Relaxed structures: Pnma SrCaSi(001) on C2/c Bi2Se3O10(100)

3 cells of SrCaSi(001) on 2 of Bi2Se3O10(100), with [100] along [001]; the film is strained by +0.7% and −0.5% in the plane and +0.0% along its normal. The learned potential PET-MAD placed the film on the substrate, for up to three pairs of terminations. DFT then relaxed up to 6 Å on each side of the interface, with the rest of the substrate held and the rest of the film rigid, and the same atoms of each slab alone.

The strained slab of Pnma SrCaSi(001) alone (30 Ca, 30 Si and 30 Sr atoms), relaxed in r2SCAN+rVV10:
90
Lattice="0 8.0286 0 -14.8337 0 0 0 0 34.56" pbc="T T F"
Sr -12.854 7.602 6.6
Sr -7.91 7.599 6.599
Sr -2.966 7.602 6.6
Ca -10.389 2.901 7.432
Ca -5.446 2.901 7.432
Ca -0.5 2.902 7.431
Si -10.383 5.855 7.416
Si -5.439 5.856 7.416
Si -0.494 5.856 7.416
Ca -12.855 5.021 8.88
Ca -7.911 5.022 8.882
Ca -2.966 5.019 8.88
Si -12.857 1.969 9.029
Si -7.917 1.97 9.031
Si -2.972 1.968 9.028
Sr -10.384 7.814 9.809
Sr -5.437 7.813 9.809
Sr -0.494 7.811 9.809
Sr -10.378 3.765 11.092
Sr -5.437 3.766 11.092
Sr -0.49 3.768 11.094
Si -12.854 6.022 11.774
Si -7.91 6.022 11.774
Si -2.965 6.022 11.774
Ca -12.854 1.056 12.053
Ca -7.91 1.056 12.053
Ca -2.965 1.056 12.053
Ca -10.382 6.709 13.409
Ca -5.437 6.709 13.409
Ca -0.493 6.709 13.409
Si -10.382 1.744 13.689
Si -5.437 1.744 13.689
Si -0.493 1.744 13.689
Sr -12.854 4.053 14.367
Sr -7.91 4.053 14.367
Sr -2.965 4.053 14.367
Sr -12.854 0.039 15.648
Sr -7.91 0.039 15.648
Sr -2.965 0.039 15.648
Si -10.382 5.758 16.327
Si -5.437 5.758 16.327
Si -0.493 5.758 16.327
Ca -10.382 2.695 16.607
Ca -5.437 2.695 16.607
Ca -0.493 2.695 16.607
Ca -12.854 5.071 17.962
Ca -7.91 5.071 17.962
Ca -2.965 5.071 17.962
Si -12.854 2.008 18.242
Si -7.91 2.008 18.242
Si -2.965 2.008 18.242
Sr -10.382 7.726 18.92
Sr -5.437 7.726 18.92
Sr -0.493 7.726 18.92
Sr -10.382 3.712 20.201
Sr -5.437 3.712 20.201
Sr -0.493 3.712 20.201
Si -12.854 6.022 20.88
Si -7.91 6.022 20.88
Si -2.965 6.022 20.88
Ca -12.854 1.056 21.16
Ca -7.91 1.056 21.16
Ca -2.965 1.056 21.16
Ca -10.382 6.709 22.515
Ca -5.437 6.709 22.515
Ca -0.493 6.709 22.515
Si -10.382 1.744 22.795
Si -5.437 1.744 22.795
Si -0.493 1.744 22.795
Sr -12.852 3.999 23.475
Sr -7.907 3.999 23.475
Sr -2.963 3.999 23.475
Sr -12.855 7.99 24.752
Sr -7.91 7.99 24.752
Sr -2.966 7.99 24.752
Si -10.387 5.801 25.54
Si -5.442 5.801 25.54
Si -0.498 5.801 25.54
Ca -10.382 2.756 25.686
Ca -5.438 2.756 25.686
Ca -0.493 2.756 25.686
Si -12.855 1.917 27.146
Si -7.911 1.917 27.146
Si -2.966 1.917 27.146
Ca -12.861 4.868 27.137
Ca -7.916 4.868 27.137
Ca -2.972 4.868 27.137
Sr -10.381 0.168 27.961
Sr -5.436 0.168 27.961
Sr -0.492 0.168 27.961
